Relaxed structures from a DFT study of these cases:
- MoCl5 adsorbed on a full inhibitor layer of benzotriazole (bound by benzotriazole → C6H5N3*; 2.0 per nm²) on bare Mo(110)
- the reaction MoCl5 → MoCl4* + Cl* at a full inhibitor layer of benzotriazole (bound by benzotriazole → C6H5N3*; 2.0 per nm²) on bare Mo(110)
- the reaction MoCl5 → MoCl4* + Cl* at a full inhibitor layer of benzotriazole (bound by benzotriazole → C6H5N3*; 2.0 per nm²), less one molecule per cell, on bare Mo(110)

They can include metastable forms and reference structures, such as a clean host or a free molecule. Learned potentials proposed many of the starting structures, and made any amorphous part.

A slab (C18Cl5H15Mo89N9, net moment 2.6 μB), relaxed in r2SCAN+rVV10 with the first 44 atoms held:
136
Lattice="12.9631 0 0 -6.1003 11.8623 0 0 0 25" pbc="T T F"
Mo 6.482 0 6
Mo 9.15 0.539 6
Mo 11.819 1.078 6
Mo 1.525 1.618 6
Mo 4.194 2.157 6
Mo 6.863 2.696 6
Mo 9.532 3.235 6
Mo -0.762 3.774 6
Mo 1.906 4.314 6
Mo 4.575 4.853 6
Mo 7.244 5.392 6
Mo -3.05 5.931 6
Mo -0.381 6.47 6
Mo 2.288 7.01 6
Mo 4.957 7.549 6
Mo 7.625 8.088 6
Mo -2.669 8.627 6
Mo 0 9.166 6
Mo 2.669 9.706 6
Mo 5.338 10.245 6
Mo -4.957 10.784 6
Mo -2.288 11.323 6
Mo 0 0 8.223
Mo 2.669 0.539 8.223
Mo 5.338 1.078 8.223
Mo 8.007 1.618 8.223
Mo 10.676 2.157 8.223
Mo 0.381 2.696 8.223
Mo 3.05 3.235 8.223
Mo 5.719 3.774 8.223
Mo 8.388 4.314 8.223
Mo -1.906 4.853 8.223
Mo 0.763 5.392 8.223
Mo 3.431 5.931 8.223
Mo 6.1 6.47 8.223
Mo 8.769 7.01 8.223
Mo -1.525 7.549 8.223
Mo 1.144 8.088 8.223
Mo 3.813 8.627 8.223
Mo 6.482 9.166 8.223
Mo -3.813 9.706 8.223
Mo -1.144 10.245 8.223
Mo 1.525 10.784 8.223
Mo 4.194 11.323 8.223
Mo 6.512 0.024 10.449
Mo 9.513 3.26 10.438
Mo -0.734 3.798 10.447
Mo 4.578 4.844 10.447
Mo 7.237 5.376 10.419
Mo 2.288 7.019 10.426
Mo 4.935 7.589 10.427
Mo 0.01 9.135 10.434
Mo 5.366 10.248 10.435
Mo -4.951 10.798 10.44
Mo -2.316 11.353 10.438
Mo 9.166 0.528 10.461
Mo 11.839 1.063 10.473
Mo 1.515 1.62 10.461
Mo 4.206 2.16 10.469
Mo 6.89 2.717 10.465
Mo 1.931 4.309 10.469
Mo 9.902 5.925 10.498
Mo -0.36 6.456 10.464
Mo 7.659 8.101 10.451
Mo -2.659 8.61 10.451
Mo 2.671 9.716 10.476
Mo 6.148 6.566 12.45
Mo -1.083 10.312 12.447
Mo 10.723 2.263 12.471
Mo 2.993 3.199 12.637
Mo 0.738 5.467 12.625
Mo 3.426 5.925 12.601
Mo 8.731 7.015 12.627
Mo 1.524 10.766 12.629
Mo 12.927 0.055 12.698
Mo 2.721 0.475 12.705
Mo 5.405 1.103 12.717
Mo 8.032 1.602 12.681
Mo 0.432 2.758 12.654
Mo 5.743 3.8 12.734
Mo -1.525 7.573 12.737
Mo 1.113 8.133 12.743
Mo 3.854 8.607 12.653
Mo 6.495 9.226 12.706
Mo -3.815 9.708 12.657
Mo 4.262 11.334 12.746
Mo -1.891 4.9 12.758
Mo 8.353 4.302 12.92
N 4.172 4.348 13.822
N -3.07 8.086 13.906
N 2.704 11.81 13.899
N -0.456 8.607 14.314
N 11.454 0.474 14.359
N 6.71 4.908 14.364
C 10.845 1.759 14.601
C -1.297 2.94 14.582
C 6.152 6.216 14.594
C 4.739 6.454 14.646
C 7.006 7.37 14.592
C -1.024 9.898 14.584
C -0.132 11.022 14.57
N 8.449 1.023 14.693
C 9.437 1.988 14.731
N 3.807 5.4 14.668
N -3.43 9.193 14.674
C -2.439 10.166 14.695
C 4.185 7.79 14.846
H 0.906 10.766 14.826
C 5.513 0.491 14.899
H -0.265 2.742 14.86
Cl 1.902 2.848 14.879
C -1.786 4.261 14.927
H 8.046 7.179 14.871
C 6.501 8.703 14.88
C 5.082 8.889 14.936
C -2.925 11.527 14.934
C 4.125 0.711 15.041
C 8.903 3.324 14.976
C 9.778 4.444 15.074
Cl 0.951 6.117 15.062
H 6.55 4.331 15.195
H -0.377 8.03 15.153
H 5.405 11.781 15.213
H 6.207 1.187 15.353
H -1.11 4.944 15.423
H 3.236 7.85 15.362
H 7.162 9.396 15.385
H 4.698 9.797 15.384
H 3.833 1.647 15.487
H -3.874 11.625 15.453
H 7.997 3.315 15.569
H 9.424 5.348 15.552
Mo 2.626 4.802 16.396
Cl 4.534 3.587 17.06
Cl 3.138 6.661 17.694
Cl 0.956 3.962 17.802

A slab (C18Cl5H15Mo89N9, net moment 2 μB), relaxed in r2SCAN+rVV10 with the first 44 atoms held:
136
Lattice="12.9631 0 0 -6.1003 11.8623 0 0 0 25" pbc="T T F"
Mo 6.482 0 6
Mo 9.15 0.539 6
Mo 11.819 1.078 6
Mo 1.525 1.618 6
Mo 4.194 2.157 6
Mo 6.863 2.696 6
Mo 9.532 3.235 6
Mo -0.762 3.774 6
Mo 1.906 4.314 6
Mo 4.575 4.853 6
Mo 7.244 5.392 6
Mo -3.05 5.931 6
Mo -0.381 6.47 6
Mo 2.288 7.01 6
Mo 4.957 7.549 6
Mo 7.625 8.088 6
Mo -2.669 8.627 6
Mo 0 9.166 6
Mo 2.669 9.706 6
Mo 5.338 10.245 6
Mo -4.957 10.784 6
Mo -2.288 11.323 6
Mo 0 0 8.223
Mo 2.669 0.539 8.223
Mo 5.338 1.078 8.223
Mo 8.007 1.618 8.223
Mo 10.676 2.157 8.223
Mo 0.381 2.696 8.223
Mo 3.05 3.235 8.223
Mo 5.719 3.774 8.223
Mo 8.388 4.314 8.223
Mo -1.906 4.853 8.223
Mo 0.763 5.392 8.223
Mo 3.431 5.931 8.223
Mo 6.1 6.47 8.223
Mo 8.769 7.01 8.223
Mo -1.525 7.549 8.223
Mo 1.144 8.088 8.223
Mo 3.813 8.627 8.223
Mo 6.482 9.166 8.223
Mo -3.813 9.706 8.223
Mo -1.144 10.245 8.223
Mo 1.525 10.784 8.223
Mo 4.194 11.323 8.223
Mo 6.501 0.003 10.449
Mo 9.157 0.547 10.45
Mo 1.506 1.606 10.406
Mo 6.843 2.704 10.421
Mo 9.508 3.265 10.405
Mo -0.772 3.781 10.441
Mo 4.56 4.845 10.447
Mo 7.241 5.37 10.441
Mo 4.919 7.572 10.438
Mo 7.664 8.089 10.45
Mo 5.369 10.228 10.418
Mo -4.939 10.785 10.422
Mo -2.288 11.328 10.44
Mo 11.833 1.062 10.465
Mo 4.183 2.156 10.46
Mo 1.899 4.295 10.467
Mo -3.028 5.949 10.485
Mo -0.355 6.457 10.479
Mo 2.275 7.034 10.476
Mo -2.64 8.627 10.453
Mo 0.03 9.161 10.506
Mo 2.68 9.749 10.511
Mo 6.133 6.51 12.45
Mo 10.599 2.22 12.529
Mo 0.041 0.011 12.61
Mo 2.623 0.552 12.648
Mo 7.909 1.676 12.589
Mo 2.949 3.161 12.598
Mo 0.729 5.373 12.628
Mo -3.776 9.711 12.628
Mo 5.377 1.11 12.681
Mo 0.34 2.734 12.704
Mo 5.705 3.764 12.733
Mo 8.281 4.419 12.675
Mo -2.003 4.785 12.686
Mo 3.437 5.863 12.672
Mo 8.783 7.043 12.666
Mo 1.175 8.142 12.686
Mo 3.915 8.568 12.673
Mo 6.515 9.152 12.689
Mo -1.066 10.332 12.666
Mo 1.624 10.843 12.732
Mo 4.364 11.263 12.713
Mo -1.528 7.62 12.765
N 9.032 0.252 13.84
N 4.12 4.195 13.916
N -3.05 8.224 13.966
N 9.098 1.538 14.338
N 11.775 0.135 14.361
N 6.816 4.738 14.359
Cl 0.124 6.895 14.534
C 11.619 1.528 14.614
C 6.228 6.035 14.59
C 7.065 7.216 14.568
C -2.74 10.475 14.605
C 10.313 2.129 14.696
N 3.798 5.307 14.681
C 4.808 6.266 14.691
N -3.564 9.325 14.679
C -0.557 11.611 14.716
C 10.209 3.583 14.781
H 8.114 7.027 14.841
C 4.87 1.017 14.883
C -0.178 2.344 14.906
C 4.281 7.601 14.908
C 6.553 8.55 14.871
Cl 1.847 9.483 14.86
C -1.306 10.357 14.882
C -3.423 11.743 14.882
C 3.441 1.058 14.989
C -0.301 3.763 14.965
C -1.605 4.389 14.968
C 5.141 8.71 15.007
H 9.245 3.962 15.11
H 0.45 11.593 15.114
H 6.825 4.161 15.201
H 5.762 11.432 15.202
H 5.434 1.831 15.327
H 7.235 9.253 15.332
H -4.427 11.692 15.289
H 0.682 1.862 15.356
H 2.987 1.961 15.382
H 0.526 4.318 15.392
H -1.725 5.353 15.445
H 3.309 7.625 15.379
H 4.74 9.615 15.448
N -0.997 9.527 15.977
H -1.837 9.09 16.352
Mo 0.548 9.294 17.093
Cl 1.778 7.351 17.416
Cl 1.341 11.364 17.666
Cl -0.768 8.929 18.953

A slab (C18H15Mo88N9), relaxed in r2SCAN+rVV10 with the first 44 atoms held:
130
Lattice="12.9631 0 0 -6.1003 11.8623 0 0 0 22.5" pbc="T T F"
Mo 6.482 0 6
Mo 9.15 0.539 6
Mo 11.819 1.078 6
Mo 1.525 1.618 6
Mo 4.194 2.157 6
Mo 6.863 2.696 6
Mo 9.532 3.235 6
Mo -0.762 3.774 6
Mo 1.906 4.314 6
Mo 4.575 4.853 6
Mo 7.244 5.392 6
Mo -3.05 5.931 6
Mo -0.381 6.47 6
Mo 2.288 7.01 6
Mo 4.957 7.549 6
Mo 7.625 8.088 6
Mo -2.669 8.627 6
Mo 0 9.166 6
Mo 2.669 9.706 6
Mo 5.338 10.245 6
Mo -4.957 10.784 6
Mo -2.288 11.323 6
Mo 0 0 8.223
Mo 2.669 0.539 8.223
Mo 5.338 1.078 8.223
Mo 8.007 1.618 8.223
Mo 10.676 2.157 8.223
Mo 0.381 2.696 8.223
Mo 3.05 3.235 8.223
Mo 5.719 3.774 8.223
Mo 8.388 4.314 8.223
Mo -1.906 4.853 8.223
Mo 0.763 5.392 8.223
Mo 3.431 5.931 8.223
Mo 6.1 6.47 8.223
Mo 8.769 7.01 8.223
Mo -1.525 7.549 8.223
Mo 1.144 8.088 8.223
Mo 3.813 8.627 8.223
Mo 6.482 9.166 8.223
Mo -3.813 9.706 8.223
Mo -1.144 10.245 8.223
Mo 1.525 10.784 8.223
Mo 4.194 11.323 8.223
Mo 6.514 0.024 10.447
Mo 1.512 1.602 10.407
Mo 6.847 2.708 10.427
Mo 9.51 3.268 10.408
Mo -0.779 3.777 10.438
Mo 7.229 5.369 10.438
Mo 2.291 7.03 10.439
Mo 4.912 7.571 10.437
Mo 7.657 8.089 10.447
Mo 5.369 10.229 10.437
Mo -4.934 10.782 10.439
Mo -2.298 11.339 10.438
Mo 9.177 0.549 10.47
Mo 11.847 1.06 10.477
Mo 4.174 2.156 10.473
Mo 1.899 4.3 10.489
Mo 4.557 4.845 10.451
Mo -3.042 5.941 10.473
Mo -0.347 6.453 10.469
Mo -2.637 8.611 10.461
Mo 0.043 9.145 10.467
Mo 2.686 9.746 10.51
Mo 10.588 2.22 12.532
Mo 6.107 6.53 12.454
Mo -1.033 10.32 12.472
Mo 0.079 0.02 12.632
Mo 7.915 1.706 12.601
Mo 2.945 3.149 12.614
Mo 0.745 5.406 12.598
Mo 8.744 7.018 12.637
Mo 2.725 0.476 12.717
Mo 5.383 1.124 12.715
Mo 0.367 2.706 12.707
Mo 5.68 3.779 12.744
Mo 8.271 4.424 12.676
Mo -1.929 4.84 12.692
Mo 3.368 5.895 12.68
Mo 1.102 8.137 12.713
Mo 3.838 8.593 12.689
Mo 6.519 9.155 12.689
Mo -3.786 9.682 12.654
Mo 1.613 10.911 12.711
Mo -1.49 7.562 12.762
Mo 4.377 11.262 12.756
N 9.043 0.205 13.923
N 4.082 4.235 13.919
N -3.043 8.077 13.922
N 9.139 1.55 14.301
N 11.823 0.194 14.383
N 6.76 4.783 14.367
N -0.402 8.576 14.372
C 11.663 1.595 14.611
C 6.167 6.084 14.596
C 7.017 7.254 14.571
C -0.977 9.881 14.616
C -0.101 11.027 14.572
C 10.342 2.171 14.685
C 10.213 3.632 14.736
N 3.746 5.35 14.69
C 4.741 6.326 14.696
N -3.395 9.191 14.685
C -2.396 10.158 14.694
H 8.063 7.054 14.841
C 5.527 0.513 14.89
C -0.143 2.438 14.883
C -0.292 3.872 14.861
C -1.611 4.472 14.926
C 4.22 7.677 14.925
C 6.519 8.592 14.877
H 0.94 10.794 14.852
C -2.902 11.523 14.909
C 4.122 0.738 15.009
C 5.108 8.769 15.019
H 9.244 3.997 15.069
H 6.743 4.201 15.206
H -0.405 7.996 15.211
H 5.84 11.511 15.233
H 0.535 4.462 15.255
H 7.21 9.294 15.331
H 6.214 1.2 15.37
H 3.786 1.683 15.418
H 0.717 1.992 15.37
H -1.739 5.417 15.442
H 3.238 7.738 15.379
H 4.73 9.693 15.44
H -3.86 11.596 15.415

A slab (C18H15Mo88N9), relaxed in r2SCAN+rVV10 with the first 44 atoms held:
130
Lattice="12.9631 0 0 -6.1003 11.8623 0 0 0 22.5" pbc="T T F"
Mo 6.482 0 6
Mo 9.15 0.539 6
Mo 11.819 1.078 6
Mo 1.525 1.618 6
Mo 4.194 2.157 6
Mo 6.863 2.696 6
Mo 9.532 3.235 6
Mo -0.762 3.774 6
Mo 1.906 4.314 6
Mo 4.575 4.853 6
Mo 7.244 5.392 6
Mo -3.05 5.931 6
Mo -0.381 6.47 6
Mo 2.288 7.01 6
Mo 4.957 7.549 6
Mo 7.625 8.088 6
Mo -2.669 8.627 6
Mo 0 9.166 6
Mo 2.669 9.706 6
Mo 5.338 10.245 6
Mo -4.957 10.784 6
Mo -2.288 11.323 6
Mo 0 0 8.223
Mo 2.669 0.539 8.223
Mo 5.338 1.078 8.223
Mo 8.007 1.618 8.223
Mo 10.676 2.157 8.223
Mo 0.381 2.696 8.223
Mo 3.05 3.235 8.223
Mo 5.719 3.774 8.223
Mo 8.388 4.314 8.223
Mo -1.906 4.853 8.223
Mo 0.763 5.392 8.223
Mo 3.431 5.931 8.223
Mo 6.1 6.47 8.223
Mo 8.769 7.01 8.223
Mo -1.525 7.549 8.223
Mo 1.144 8.088 8.223
Mo 3.813 8.627 8.223
Mo 6.482 9.166 8.223
Mo -3.813 9.706 8.223
Mo -1.144 10.245 8.223
Mo 1.525 10.784 8.223
Mo 4.194 11.323 8.223
Mo 1.514 1.614 10.441
Mo 9.514 3.261 10.442
Mo -0.745 3.787 10.428
Mo 7.235 5.371 10.427
Mo 2.297 7.034 10.421
Mo 4.926 7.577 10.445
Mo 0.014 9.141 10.444
Mo 5.364 10.24 10.434
Mo -4.95 10.79 10.449
Mo -2.315 11.349 10.434
Mo 6.51 0.03 10.457
Mo 9.166 0.532 10.464
Mo 11.835 1.047 10.466
Mo 4.195 2.165 10.476
Mo 6.89 2.722 10.477
Mo 1.938 4.322 10.461
Mo 4.579 4.846 10.46
Mo 9.902 5.929 10.495
Mo -0.351 6.462 10.459
Mo 7.654 8.098 10.458
Mo -2.66 8.612 10.453
Mo 2.675 9.727 10.479
Mo 10.732 2.243 12.475
Mo 6.142 6.536 12.456
Mo -1.094 10.312 12.455
Mo 0.426 2.773 12.578
Mo 2.983 3.171 12.626
Mo 0.771 5.465 12.566
Mo 8.738 7.01 12.624
Mo 1.524 10.797 12.65
Mo 12.942 0.032 12.686
Mo 2.708 0.503 12.712
Mo 5.391 1.116 12.718
Mo 8.053 1.616 12.685
Mo -1.858 4.914 12.719
Mo 3.382 5.905 12.67
Mo 1.09 8.145 12.703
Mo 3.845 8.596 12.664
Mo 6.484 9.202 12.709
Mo -3.804 9.699 12.663
Mo 4.255 11.333 12.741
Mo 5.713 3.781 12.775
Mo -1.489 7.567 12.762
Mo 8.391 4.297 12.941
N 4.096 4.263 13.932
N -3.057 8.06 13.916
N 2.721 11.855 13.92
N 11.503 0.428 14.349
N 6.716 4.859 14.387
N -0.42 8.589 14.376
C -1.104 2.874 14.482
C 10.967 1.737 14.609
C 6.129 6.161 14.6
C 6.98 7.325 14.592
C -1.017 9.89 14.604
C -0.165 11.051 14.578
N 8.525 1.098 14.711
C 9.566 2.028 14.723
H -0.038 2.623 14.703
N 3.735 5.388 14.684
C 4.706 6.383 14.693
N -3.427 9.165 14.684
C -2.44 10.145 14.694
C -1.518 4.232 14.847
H 0.881 10.844 14.847
C 5.447 0.529 14.88
C 9.094 3.4 14.946
H 8.023 7.136 14.866
C 4.17 7.73 14.897
C 6.476 8.659 14.883
C -2.965 11.501 14.904
C 4.036 0.736 14.981
C 10.046 4.483 14.998
C 5.055 8.833 14.971
H 6.667 4.298 15.238
H -0.439 8.009 15.215
H 5.423 11.717 15.192
H 6.136 1.224 15.344
H 3.683 1.674 15.393
H -0.806 4.869 15.359
H 3.191 7.79 15.357
H 7.143 9.357 15.374
H 4.67 9.751 15.398
H -3.927 11.566 15.4
H 9.751 5.403 15.487
H 8.248 3.45 15.625

A slab (C18Cl5H15Mo89N9, net moment 1 μB), relaxed in r2SCAN+rVV10 with the first 44 atoms held:
136
Lattice="12.9631 0 0 -6.1003 11.8623 0 0 0 25" pbc="T T F"
Mo 6.482 0 6
Mo 9.15 0.539 6
Mo 11.819 1.078 6
Mo 1.525 1.618 6
Mo 4.194 2.157 6
Mo 6.863 2.696 6
Mo 9.532 3.235 6
Mo -0.762 3.774 6
Mo 1.906 4.314 6
Mo 4.575 4.853 6
Mo 7.244 5.392 6
Mo -3.05 5.931 6
Mo -0.381 6.47 6
Mo 2.288 7.01 6
Mo 4.957 7.549 6
Mo 7.625 8.088 6
Mo -2.669 8.627 6
Mo 0 9.166 6
Mo 2.669 9.706 6
Mo 5.338 10.245 6
Mo -4.957 10.784 6
Mo -2.288 11.323 6
Mo 0 0 8.223
Mo 2.669 0.539 8.223
Mo 5.338 1.078 8.223
Mo 8.007 1.618 8.223
Mo 10.676 2.157 8.223
Mo 0.381 2.696 8.223
Mo 3.05 3.235 8.223
Mo 5.719 3.774 8.223
Mo 8.388 4.314 8.223
Mo -1.906 4.853 8.223
Mo 0.763 5.392 8.223
Mo 3.431 5.931 8.223
Mo 6.1 6.47 8.223
Mo 8.769 7.01 8.223
Mo -1.525 7.549 8.223
Mo 1.144 8.088 8.223
Mo 3.813 8.627 8.223
Mo 6.482 9.166 8.223
Mo -3.813 9.706 8.223
Mo -1.144 10.245 8.223
Mo 1.525 10.784 8.223
Mo 4.194 11.323 8.223
Mo 6.51 0.026 10.435
Mo 9.146 0.525 10.437
Mo 1.518 1.646 10.442
Mo 6.862 2.721 10.388
Mo 4.569 4.843 10.441
Mo 2.267 7.019 10.439
Mo 4.957 7.537 10.441
Mo 7.659 8.083 10.441
Mo -2.656 8.633 10.449
Mo 0.009 9.157 10.447
Mo 5.367 10.203 10.4
Mo -4.931 10.832 10.427
Mo -2.299 11.359 10.44
Mo 11.816 1.067 10.496
Mo 4.178 2.175 10.46
Mo 9.542 3.236 10.451
Mo -0.787 3.77 10.502
Mo 1.908 4.312 10.509
Mo 7.24 5.381 10.462
Mo -3.03 5.931 10.491
Mo -0.374 6.487 10.463
Mo 2.677 9.699 10.506
Mo 6.49 9.154 12.491
Mo -1.042 10.347 12.469
Mo 7.93 1.733 12.565
Mo 10.594 2.046 12.621
Mo 0.715 5.514 12.621
Mo 3.471 5.955 12.613
Mo 6.179 6.587 12.609
Mo 8.738 6.987 12.644
Mo 3.794 8.626 12.629
Mo -3.799 9.68 12.612
Mo 1.609 10.899 12.631
Mo 0.113 0.056 12.653
Mo 2.715 0.505 12.694
Mo 5.349 1.15 12.686
Mo 2.944 3.254 12.706
Mo 5.726 3.777 12.677
Mo 8.351 4.38 12.66
Mo -1.934 4.794 12.722
Mo 4.471 11.122 12.703
Mo 0.358 2.661 12.758
Mo -1.545 7.604 12.819
Mo 1.125 8.123 12.835
N 4.219 4.367 13.863
N -3.149 8.15 13.937
N 8.422 0.449 13.985
N 9.809 0.599 14.114
N 6.924 4.402 14.329
N -0.522 8.746 14.339
N 5.937 11.038 14.374
Cl -1.458 3.069 14.589
C -1.099 10.033 14.605
C -0.226 11.164 14.619
N -3.504 9.286 14.671
H 6.48 10.226 14.695
C -2.524 10.272 14.673
N 4.003 5.386 14.766
Cl -0.76 5.949 14.783
Mo 1.939 5.945 14.846
C 5.393 0.642 14.885
Cl 1.642 3.42 14.903
C 6.517 5.641 14.935
Cl 2.577 8.385 14.883
H 0.811 10.956 14.884
C -3.03 11.628 14.908
C 3.985 0.846 14.998
H 6.989 3.668 15.035
H 8.569 6.165 15.192
H -0.386 8.218 15.201
C 5.165 5.985 15.295
C 10.325 0.492 15.429
H 6.071 1.348 15.35
H 3.636 1.786 15.404
C 7.55 6.477 15.419
H -3.999 11.712 15.387
C 5.434 11.661 15.543
C 4.976 6.989 16.261
C 7.319 7.539 16.276
H 8.757 1.54 16.431
C 9.704 1.026 16.55
H 8.148 8.147 16.613
H 3.978 7.128 16.653
C 6.021 7.754 16.736
C 6.037 11.542 16.793
H 6.973 10.998 16.883
Cl 1.639 5.977 17.225
H 5.819 8.519 17.476
C 10.307 0.894 17.793
C 11.525 0.23 17.912
H 9.829 1.31 18.671
H 11.997 0.134 18.882

A slab (C12Cl5H10Mo89N6, net moment 1 μB), relaxed in r2SCAN+rVV10 with the first 44 atoms held:
122
Lattice="12.9631 0 0 -6.1003 11.8623 0 0 0 25" pbc="T T F"
Mo 6.482 0 6
Mo 9.15 0.539 6
Mo 11.819 1.078 6
Mo 1.525 1.618 6
Mo 4.194 2.157 6
Mo 6.863 2.696 6
Mo 9.532 3.235 6
Mo -0.762 3.774 6
Mo 1.906 4.314 6
Mo 4.575 4.853 6
Mo 7.244 5.392 6
Mo -3.05 5.931 6
Mo -0.381 6.47 6
Mo 2.288 7.01 6
Mo 4.957 7.549 6
Mo 7.625 8.088 6
Mo -2.669 8.627 6
Mo 0 9.166 6
Mo 2.669 9.706 6
Mo 5.338 10.245 6
Mo -4.957 10.784 6
Mo -2.288 11.323 6
Mo 0 0 8.223
Mo 2.669 0.539 8.223
Mo 5.338 1.078 8.223
Mo 8.007 1.618 8.223
Mo 10.676 2.157 8.223
Mo 0.381 2.696 8.223
Mo 3.05 3.235 8.223
Mo 5.719 3.774 8.223
Mo 8.388 4.314 8.223
Mo -1.906 4.853 8.223
Mo 0.763 5.392 8.223
Mo 3.431 5.931 8.223
Mo 6.1 6.47 8.223
Mo 8.769 7.01 8.223
Mo -1.525 7.549 8.223
Mo 1.144 8.088 8.223
Mo 3.813 8.627 8.223
Mo 6.482 9.166 8.223
Mo -3.813 9.706 8.223
Mo -1.144 10.245 8.223
Mo 1.525 10.784 8.223
Mo 4.194 11.323 8.223
Mo 6.508 0.023 10.428
Mo 1.532 1.602 10.412
Mo -0.747 3.781 10.435
Mo 7.232 5.358 10.447
Mo -0.355 6.445 10.449
Mo 4.916 7.576 10.442
Mo -2.654 8.622 10.441
Mo -2.307 11.347 10.437
Mo 9.175 0.538 10.455
Mo 11.834 1.076 10.475
Mo 4.197 2.168 10.464
Mo 6.893 2.707 10.462
Mo 9.536 3.241 10.451
Mo 1.91 4.304 10.489
Mo 4.573 4.838 10.459
Mo -3.055 5.945 10.461
Mo 2.28 7.011 10.452
Mo 7.637 8.11 10.455
Mo 0.02 9.132 10.451
Mo 2.667 9.712 10.456
Mo 5.329 10.248 10.457
Mo -4.962 10.796 10.468
Mo 6.117 6.55 12.464
Mo -1.062 10.3 12.453
Mo 8.038 1.657 12.629
Mo 10.698 2.235 12.598
Mo 0.435 2.652 12.63
Mo 3.002 3.163 12.612
Mo -1.92 4.884 12.612
Mo 8.725 7.047 12.584
Mo 1.565 10.82 12.571
Mo 4.157 11.358 12.633
Mo 6.863 11.848 12.621
Mo 2.807 0.493 12.685
Mo 5.453 1.113 12.708
Mo 0.699 5.359 12.748
Mo 3.396 5.899 12.656
Mo -1.496 7.572 12.727
Mo 1.096 8.115 12.684
Mo 3.825 8.613 12.703
Mo 6.473 9.214 12.734
Mo -3.768 9.694 12.657
Mo 5.712 3.783 12.778
Mo 8.314 4.398 12.794
N 4.106 4.258 13.928
N -3.037 8.069 13.896
N -0.369 8.531 14.342
N 6.735 4.819 14.38
C -0.04 10.991 14.509
Cl 9.66 1.105 14.587
C 6.159 6.129 14.604
C 7.012 7.294 14.619
C -0.92 9.84 14.592
N 3.755 5.386 14.664
C 4.735 6.369 14.683
N -3.359 9.176 14.676
C -2.335 10.126 14.68
H 1.021 10.755 14.742
Cl 0.388 1.402 14.83
Mo -1.023 3.46 14.791
C 5.61 0.478 14.861
Cl 9.953 4.919 14.885
H 8.052 7.112 14.896
C 4.197 7.719 14.903
C 6.502 8.628 14.898
C -2.821 11.494 14.888
C 4.202 0.707 14.984
C 5.088 8.818 14.998
H 6.821 4.284 15.244
Cl 0.577 5.238 15.218
H -0.377 7.929 15.168
H 6.295 1.134 15.387
H 3.865 1.643 15.414
H 3.23 7.766 15.391
H 7.176 9.342 15.357
H 4.728 9.748 15.421
H -3.78 11.578 15.386
Cl -1.503 2.931 17.043

A slab (C12Cl5H10Mo89N6), relaxed in r2SCAN+rVV10 with the first 44 atoms held:
122
Lattice="12.9631 0 0 -6.1003 11.8623 0 0 0 25" pbc="T T F"
Mo 6.482 0 6
Mo 9.15 0.539 6
Mo 11.819 1.078 6
Mo 1.525 1.618 6
Mo 4.194 2.157 6
Mo 6.863 2.696 6
Mo 9.532 3.235 6
Mo -0.762 3.774 6
Mo 1.906 4.314 6
Mo 4.575 4.853 6
Mo 7.244 5.392 6
Mo -3.05 5.931 6
Mo -0.381 6.47 6
Mo 2.288 7.01 6
Mo 4.957 7.549 6
Mo 7.625 8.088 6
Mo -2.669 8.627 6
Mo 0 9.166 6
Mo 2.669 9.706 6
Mo 5.338 10.245 6
Mo -4.957 10.784 6
Mo -2.288 11.323 6
Mo 0 0 8.223
Mo 2.669 0.539 8.223
Mo 5.338 1.078 8.223
Mo 8.007 1.618 8.223
Mo 10.676 2.157 8.223
Mo 0.381 2.696 8.223
Mo 3.05 3.235 8.223
Mo 5.719 3.774 8.223
Mo 8.388 4.314 8.223
Mo -1.906 4.853 8.223
Mo 0.763 5.392 8.223
Mo 3.431 5.931 8.223
Mo 6.1 6.47 8.223
Mo 8.769 7.01 8.223
Mo -1.525 7.549 8.223
Mo 1.144 8.088 8.223
Mo 3.813 8.627 8.223
Mo 6.482 9.166 8.223
Mo -3.813 9.706 8.223
Mo -1.144 10.245 8.223
Mo 1.525 10.784 8.223
Mo 4.194 11.323 8.223
Mo 6.504 0.023 10.419
Mo 11.847 1.073 10.448
Mo 1.523 1.613 10.414
Mo 9.541 3.251 10.444
Mo 7.239 5.377 10.428
Mo 2.301 7.034 10.417
Mo 4.915 7.576 10.443
Mo 7.642 8.106 10.448
Mo 0.022 9.144 10.449
Mo -4.955 10.791 10.446
Mo -2.316 11.348 10.435
Mo 9.167 0.534 10.453
Mo 4.196 2.165 10.481
Mo 6.89 2.703 10.47
Mo -0.781 3.779 10.475
Mo 1.917 4.3 10.502
Mo 4.567 4.831 10.465
Mo -3.051 5.935 10.497
Mo -0.344 6.46 10.464
Mo -2.657 8.615 10.455
Mo 2.661 9.722 10.466
Mo 5.322 10.251 10.474
Mo -1.056 10.334 12.444
Mo 6.136 6.549 12.453
Mo 7.986 1.638 12.599
Mo 10.648 2.185 12.605
Mo 0.389 2.626 12.621
Mo 0.772 5.52 12.598
Mo 8.762 7.008 12.639
Mo 1.604 10.889 12.605
Mo 4.196 11.316 12.637
Mo -6.061 11.85 12.606
Mo 2.74 0.477 12.695
Mo 5.425 1.118 12.712
Mo 2.948 3.178 12.69
Mo 5.683 3.813 12.75
Mo -1.884 4.83 12.685
Mo 3.361 5.921 12.681
Mo -1.487 7.617 12.743
Mo 1.109 8.164 12.701
Mo 3.83 8.604 12.712
Mo 6.509 9.167 12.707
Mo -3.801 9.684 12.656
Mo 8.328 4.389 12.775
N 4.118 4.301 13.92
N -3.039 8.112 13.915
N 6.751 4.849 14.342
N -0.371 8.629 14.342
C -0.079 11.084 14.504
C 6.164 6.146 14.599
C 7.02 7.306 14.6
C -0.948 9.928 14.586
Cl 11.564 0.458 14.684
Cl 9.024 2.716 14.663
Mo -1.102 3.108 14.668
N 3.762 5.403 14.69
C 4.743 6.385 14.704
N -3.371 9.226 14.684
C -2.369 10.191 14.689
H 0.986 10.86 14.74
Cl -0.697 5.539 14.823
C 5.558 0.56 14.871
Cl 1.382 3.008 14.934
H 8.066 7.102 14.863
C 4.219 7.735 14.924
C 6.523 8.638 14.892
C -2.871 11.555 14.897
C 4.149 0.771 14.994
C 5.112 8.829 15.01
H 6.841 4.291 15.193
H -0.366 8.052 15.185
H 7.206 9.353 15.335
H 6.239 1.228 15.384
H 3.808 1.705 15.419
H 3.246 7.794 15.397
H 4.753 9.759 15.431
H -3.836 11.641 15.387
Cl -1.461 2.868 17.014
